Relaxed structures: Ba3BeN2O

In Ba3BeN2O, every O atom was replaced by S or Se. Each began in the structure of Ba3BeN2O, and the atoms and the lattice relaxed within its symmetry.

Ba3BeN2O (P4/mmm), relaxed in HSE06 (our DFT code):
{"group": "P4/mmm", "cell": {"a": 4.043, "c": 8.791}, "sites": [["Ba", "1a", 0, 0, 0], ["Ba", "2h", 0.5, 0.5, 0.2951], ["Be", "1b", 0, 0, 0.5], ["N", "2g", 0, 0, 0.3244], ["O", "1c", 0.5, 0.5, 0]]}

Ba3BeN2O (P4/mmm), relaxed in LDA (GPAW):
{"group": "P4/mmm", "cell": {"a": 3.983, "c": 8.705}, "sites": [["Ba", "1a", 0, 0, 0], ["Ba", "2h", 0.5, 0.5, 0.2959], ["Be", "1b", 0, 0, 0.5], ["N", "2g", 0, 0, 0.3227], ["O", "1c", 0.5, 0.5, 0]]}

Ba3BeN2O (P4/mmm), relaxed in LAK (VASP):
{"group": "P4/mmm", "cell": {"a": 4.101, "c": 8.865}, "sites": [["Ba", "1a", 0, 0, 0], ["Ba", "2h", 0.5, 0.5, 0.296], ["Be", "1b", 0, 0, 0.5], ["N", "2g", 0, 0, 0.3256], ["O", "1c", 0.5, 0.5, 0]]}

Ba3BeN2O (P4/mmm), relaxed in mBEEF (VASP):
{"group": "P4/mmm", "cell": {"a": 4.062, "c": 8.806}, "sites": [["Ba", "1a", 0, 0, 0], ["Ba", "2h", 0.5, 0.5, 0.2949], ["Be", "1b", 0, 0, 0.5], ["N", "2g", 0, 0, 0.3249], ["O", "1c", 0.5, 0.5, 0]]}

Ba3BeN2O (P4/mmm), relaxed in HISS+SOC (our DFT code):
{"group": "P4/mmm", "cell": {"a": 4.029, "c": 8.781}, "sites": [["Ba", "1a", 0, 0, 0], ["Ba", "2h", 0.5, 0.5, 0.2949], ["Be", "1b", 0, 0, 0.5], ["N", "2g", 0, 0, 0.3254], ["O", "1c", 0.5, 0.5, 0]]}

Ba3BeN2S (P4/mmm), unstable to distortion according to a learned potential, relaxed in PBEsol (our DFT code):
{"group": "P4/mmm", "cell": {"a": 4.19, "c": 9.37}, "sites": [["Ba", "1a", 0, 0, 0], ["Ba", "2h", 0.5, 0.5, 0.3167], ["Be", "1b", 0, 0, 0.5], ["N", "2g", 0, 0, 0.333], ["S", "1c", 0.5, 0.5, 0]]}

Ba3BeN2S (P4/mmm), unstable to distortion according to a learned potential, relaxed in r2SCAN (our DFT code):
{"group": "P4/mmm", "cell": {"a": 4.241, "c": 9.505}, "sites": [["Ba", "1a", 0, 0, 0], ["Ba", "2h", 0.5, 0.5, 0.3171], ["Be", "1b", 0, 0, 0.5], ["N", "2g", 0, 0, 0.3358], ["S", "1c", 0.5, 0.5, 0]]}

Ba3BeN2S (P4/mmm), unstable to distortion according to a learned potential, relaxed in LAK (VASP):
{"group": "P4/mmm", "cell": {"a": 4.283, "c": 9.57}, "sites": [["Ba", "1a", 0, 0, 0], ["Ba", "2h", 0.5, 0.5, 0.3173], ["Be", "1b", 0, 0, 0.5], ["N", "2g", 0, 0, 0.3371], ["S", "1c", 0.5, 0.5, 0]]}

Ba3BeN2S (P4/mmm), unstable to distortion according to a learned potential, relaxed in HISS+SOC (our DFT code):
{"group": "P4/mmm", "cell": {"a": 4.214, "c": 9.487}, "sites": [["Ba", "1a", 0, 0, 0], ["Ba", "2h", 0.5, 0.5, 0.3165], ["Be", "1b", 0, 0, 0.5], ["N", "2g", 0, 0, 0.337], ["S", "1c", 0.5, 0.5, 0]]}

Ba3BeN2Se (P4/mmm), unstable to distortion according to a learned potential, relaxed in PBEsol (our DFT code):
{"group": "P4/mmm", "cell": {"a": 4.255, "c": 9.538}, "sites": [["Ba", "1a", 0, 0, 0], ["Ba", "2h", 0.5, 0.5, 0.3206], ["Be", "1b", 0, 0, 0.5], ["N", "2g", 0, 0, 0.3356], ["Se", "1c", 0.5, 0.5, 0]]}

Ba3BeN2Se (P4/mmm), unstable to distortion according to a learned potential, relaxed in r2SCAN (our DFT code):
{"group": "P4/mmm", "cell": {"a": 4.307, "c": 9.68}, "sites": [["Ba", "1a", 0, 0, 0], ["Ba", "2h", 0.5, 0.5, 0.321], ["Be", "1b", 0, 0, 0.5], ["N", "2g", 0, 0, 0.3384], ["Se", "1c", 0.5, 0.5, 0]]}

Ba3BeN2Se (P4/mmm), unstable to distortion according to a learned potential, relaxed in LDA (GPAW):
{"group": "P4/mmm", "cell": {"a": 4.235, "c": 9.427}, "sites": [["Ba", "1a", 0, 0, 0], ["Ba", "2h", 0.5, 0.5, 0.3206], ["Be", "1b", 0, 0, 0.5], ["N", "2g", 0, 0, 0.3344], ["Se", "1c", 0.5, 0.5, 0]]}

Ba3BeN2Se (P4/mmm), unstable to distortion according to a learned potential, relaxed in LAK (VASP):
{"group": "P4/mmm", "cell": {"a": 4.354, "c": 9.76}, "sites": [["Ba", "1a", 0, 0, 0], ["Ba", "2h", 0.5, 0.5, 0.3212], ["Be", "1b", 0, 0, 0.5], ["N", "2g", 0, 0, 0.3399], ["Se", "1c", 0.5, 0.5, 0]]}

Ba3BeN2Se (P4/mmm), unstable to distortion according to a learned potential, relaxed in mBEEF (VASP):
{"group": "P4/mmm", "cell": {"a": 4.303, "c": 9.778}, "sites": [["Ba", "1a", 0, 0, 0], ["Ba", "2h", 0.5, 0.5, 0.3208], ["Be", "1b", 0, 0, 0.5], ["N", "2g", 0, 0, 0.3407], ["Se", "1c", 0.5, 0.5, 0]]}

Ba3BeN2Se (P4/mmm), unstable to distortion according to a learned potential, relaxed in HISS+SOC (our DFT code):
{"group": "P4/mmm", "cell": {"a": 4.281, "c": 9.669}, "sites": [["Ba", "1a", 0, 0, 0], ["Ba", "2h", 0.5, 0.5, 0.3205], ["Be", "1b", 0, 0, 0.5], ["N", "2g", 0, 0, 0.3397], ["Se", "1c", 0.5, 0.5, 0]]}
